Relaxed crystal structures

V3W2O12 (Pbcn), relaxed in r2SCAN:
{"group": "Pbcn", "cell": {"a": 12.816, "b": 9.144, "c": 9.205}, "sites": [["V", "4c", 0, 0.0277, 0.25], ["V", "8d", 0.1423, 0.3899, 0.6119], ["W", "8d", 0.119, 0.2498, 0.9691], ["O", "8d", 0.0242, 0.3174, 0.5608], ["O", "8d", 0.07, 0.138, 0.1321], ["O", "8d", 0.0846, 0.0823, 0.8469], ["O", "8d", 0.1404, 0.4212, 0.0825], ["O", "8d", 0.1616, 0.3503, 0.795], ["O", "8d", 0.2438, 0.3154, 0.5068]]}

Li7W5O16 (Cm), relaxed in r2SCAN:
{"group": "Cm", "cell": {"a": 10.264, "b": 5.803, "c": 9.536, "beta": 91}, "sites": [["Li", "2a", 0, 0, 0], ["Li", "2a", 0.0519, 0, 0.7296], ["Li", "2a", 0.1716, 0, 0.2724], ["Li", "2a", 0.4841, 0, 0.1882], ["Li", "2a", 0.8092, 0, 0.6689], ["Li", "4b", 0.0885, 0.2551, 0.4827], ["W", "2a", 0.3478, 0, 0.5238], ["W", "2a", 0.4972, 0, 0.7468], ["W", "2a", 0.8385, 0, 0.2814], ["W", "4b", 0.2446, 0.2776, 0.9834], ["O", "2a", 0.1698, 0, 0.0823], ["O", "2a", 0.1794, 0, 0.5835], ["O", "2a", 0.3364, 0, 0.878], ["O", "2a", 0.4758, 0, 0.3921], ["O", "2a", 0.6334, 0, 0.6333], ["O", "2a", 0.6685, 0, 0.1312], ["O", "2a", 0.8392, 0, 0.8639], ["O", "2a", 0.9973, 0, 0.3532], ["O", "4b", 0.0846, 0.2641, 0.8734], ["O", "4b", 0.2598, 0.2591, 0.3741], ["O", "4b", 0.3848, 0.2806, 0.1234], ["O", "4b", 0.4204, 0.2592, 0.6313]]}

Y2W2O7 (I41md), no spin, relaxed in r2SCAN:
{"group": "I4_1md", "cell": {"a": 7.046, "c": 10.564}, "sites": [["Y", "8b", 0, 0.243, 0], ["W", "8b", 0, 0.1896, 0.4635], ["O", "4a", 0, 0, 0.1407], ["O", "4a", 0, 0, 0.6061], ["O", "4a", 0, 0, 0.8697], ["O", "16c", 0.1961, 0.2894, 0.5937]]}

Gd2WO6 (P212121), relaxed in r2SCAN:
{"group": "P2_12_12_1", "cell": {"a": 5.286, "b": 9.15, "c": 10.015}, "sites": [["Gd", "4a", 0.0218, 0.1037, 0.4648], ["Gd", "4a", 0.0342, 0.2194, 0.8711], ["W", "4a", 0.0405, 0.4954, 0.3482], ["O", "4a", 0.077, 0.8464, 0.0288], ["O", "4a", 0.1731, 0.9519, 0.2924], ["O", "4a", 0.1872, 0.6364, 0.8201], ["O", "4a", 0.1897, 0.6383, 0.2379], ["O", "4a", 0.226, 0.112, 0.0668], ["O", "4a", 0.2495, 0.5897, 0.492]]}

Fe2WO6 (Pbcn), relaxed in r2SCAN+U:
{"group": "Pbcn", "cell": {"a": 4.576, "b": 16.739, "c": 4.977}, "sites": [["Fe", "4c", 0, 0.0554, 0.25], ["Fe", "4c", 0, 0.7247, 0.25], ["W", "4c", 0, 0.3858, 0.25], ["O", "8d", 0.2237, 0.2975, 0.0829], ["O", "8d", 0.2269, 0.3739, 0.5689], ["O", "8d", 0.2379, 0.0412, 0.5952]]}

VWO4 (Pbcn), relaxed in r2SCAN:
{"group": "Pbcn", "cell": {"a": 4.508, "b": 11.488, "c": 4.866}, "sites": [["V", "4c", 0, 0.0637, 0.25], ["W", "4c", 0, 0.3228, 0.25], ["O", "8d", 0.2367, 0.195, 0.0669], ["O", "8d", 0.2507, 0.065, 0.5884]]}

LuWO4 (P2/c), relaxed in r2SCAN:
{"group": "P2/c", "cell": {"a": 5.06, "b": 5.413, "c": 5.186, "beta": 97.07}, "sites": [["Lu", "2e", 0, 0.2362, 0.25], ["W", "2f", 0.5, 0.6968, 0.25], ["O", "4g", 0.2413, 0.0845, 0.6066], ["O", "4g", 0.2648, 0.4335, 0.9899]]}
